Relaxed structures from a DFT study of the recoil ejection of GeH2 from the surface of Si0.5Ge0.5(100)-(2×1), with one H on each dimer atom, then modified (added HCl: 3.3 per nm²)

They can include metastable forms, forms that only their symmetry keeps from distorting, and reference structures, such as a clean host or a free molecule. Many lattices were held, and may come from another functional. Learned potentials proposed many of the starting structures, and made any amorphous part.

A slab (4 Cl, 28 Ge, 28 H and 28 Si atoms), relaxed in r2SCAN with the first 32 atoms held:
88
Lattice="11.0667 0 0 0 11.0667 0 0 0 26.7" pbc="T T F"
H 3.598 0.842 2.015
H 9.121 0.841 2.006
H 4.704 1.916 2.021
H 10.257 1.954 2.036
H 0.807 3.582 2.037
H 6.372 3.599 2.017
H 1.93 4.685 2.029
H 7.483 4.721 2.046
H 9.133 6.326 2.044
H 3.584 6.371 2
H 4.724 7.489 2.036
H 10.237 7.505 2.044
H 0.831 9.102 2.049
H 6.342 9.119 2.042
H 1.928 10.234 2.017
H 7.467 10.225 2.018
Ge 2.767 0 2.959
Ge 8.3 0 2.959
Si 0 2.767 2.959
Ge 5.533 2.767 2.959
Ge 2.767 5.533 2.959
Si 8.3 5.533 2.959
Si 0 8.3 2.959
Si 5.533 8.3 2.959
Si 1.383 1.383 4.343
Ge 6.917 1.383 4.343
Si 4.15 4.15 4.343
Ge 9.683 4.15 4.343
Si 1.383 6.917 4.343
Si 6.917 6.917 4.343
Ge 4.15 9.683 4.343
Ge 9.683 9.683 4.343
Si 5.541 0 5.718
Si 2.747 2.798 5.676
Si 0.039 5.514 5.704
Ge 5.559 5.508 5.72
Ge 2.724 8.301 5.743
Si 8.253 8.288 5.686
Ge 0.021 0.024 5.752
Ge 8.316 2.767 5.794
Ge 9.628 6.868 7.023
Ge 4.148 1.41 7.054
Si 1.373 4.119 7.088
Si 6.941 4.175 7.149
Ge 4.155 6.909 7.132
Si 1.382 9.7 7.132
Ge 6.899 9.671 7.131
Si 9.732 1.403 7.151
Si 2.782 0.015 8.421
Ge 10.983 8.292 8.422
Ge 8.375 0.008 8.527
Si 0.049 2.742 8.495
Ge 5.554 2.803 8.514
Ge 2.724 5.514 8.526
Si 8.266 5.556 8.503
Si 5.492 8.291 8.535
Si 1.405 1.3 9.838
Ge 9.718 4.184 9.84
Si 6.893 6.93 9.85
Si 4.04 9.664 9.806
Ge 7.004 1.448 9.917
Ge 1.315 6.982 9.898
Si 9.735 9.666 9.902
Ge 4.158 4.175 9.97
H 4.881 10.447 10.738
H 6.175 0.584 10.874
Ge 2.229 8.855 11.132
Si 0.482 10.581 11.082
Ge 3.025 2.41 11.217
Si 0.196 5.364 11.187
Si 5.45 5.726 11.249
Ge 8.109 8.494 11.198
Ge 8.516 2.698 11.303
H 4.131 1.345 11.417
H 1.231 4.352 11.52
H 7.076 9.551 11.639
H 4.512 6.723 11.833
H 9.526 1.694 11.89
H 6.165 5.053 12.362
H 7.833 3.433 12.464
H 8.67 7.857 12.47
H 0.152 10.955 12.483
H 2.629 8.498 12.576
Cl 10.525 5.986 13.005
Si 2.503 2.919 13.484
Cl 0.55 2.61 13.993
Cl 2.983 4.853 13.951
Cl 3.642 1.703 14.672
